Computed properties of BaYTi2O6 (P4/mmm)

This crystal was modelled from BaLaTi2O6 (P4/mmm; itself a constructed crystal) by replacing La by Y.

We optimised the atoms and lattice with plane-wave r2SCAN in VASP, keeping the symmetry. We then ran the hybrid HSE06 (VASP) on the result. For comparison we relaxed it with the machine-learned potential MACE-MPA-0.

Computing times, on virtual CPUs of a shared Intel Xeon server
Method | k-points | One run
r2SCAN (VASP) | 8×8×4 | not given
r2SCAN (GPAW) | 8×8×4 | 4 min on 8 CPUs
TASK (VASP) | 8×8×4 | not given
rSCAN (VASP) | 8×8×4 | not given
HSE06 (VASP) | 8×8×4 | not given
MACE-MPA-0 | n/a | under 1 s on 1 CPU
PBEsol+DMFT (w2dynamics) | 10×10×6 | not given
One run is the wall time to compute the 10-atom cell from scratch, at fixed geometry with those k-points, plus any analysis of its bands, orbitals and charges, which differs between methods. HSE06 (VASP) takes its exact exchange from every second k-point along each axis. DMFT's k-points and times are for primitive cells, which can have fewer atoms, and one run covers its bands and all the iterations of its loop.

A machine-learned potential finds that this structure, once disturbed, distorts and gains at least 39 meV per atom. HSE06 tends to make a metal's bands too wide and its moments too large, so a GGA is often nearer to measurement. The density of states is a broadened average over interpolated bands, and can be 20% or more from the value at the Fermi level itself.

{"space_group": "P4/mmm (No. 123)", "abc_angstrom": [3.94, 3.94, 7.817], "angles": [90, 90, 90], "sites": [["O", "1c", 0.5, 0.5, 0], ["O", "1d", 0.5, 0.5, 0.5], ["O", "4i", 0, 0.5, 0.2763], ["Ti", "2h", 0.5, 0.5, 0.2578], ["Ba", "1a", 0, 0, 0], ["Y", "1b", 0, 0, 0.5]]}

Property | Method and value
Formation energy (eV/atom) | r2SCAN gives −3.447, MACE-MPA-0 gives −3.235
Volume per atom (Å³) | r2SCAN gives 12.14, MACE-MPA-0 gives 12.45
Bulk modulus (GPa) | MACE-MPA-0 gives 177
Density of states at E_F (states/eV per atom) | r2SCAN gives 0.27, HSE06 gives 0.16

It has no band gap in r2SCAN, and the states at the Fermi level are mainly Ti d. It has none in HSE06 either. Dynamical mean-field theory (PBEsol+DMFT in w2dynamics; U = 4.6 eV and J = 0.57 eV on Ti d; a static U of 8 eV on O p) describes the paramagnet at 600 K. Such results depend on U and J, and some true Mott insulators stay metals. The paramagnet is a Fermi liquid. It has a mass enhancement of 1.4 and no large unscreened d moment.

At 0 K, MACE-MPA-0 finds it unstable, with imaginary vibration at the zone centre (down to 117i cm⁻¹).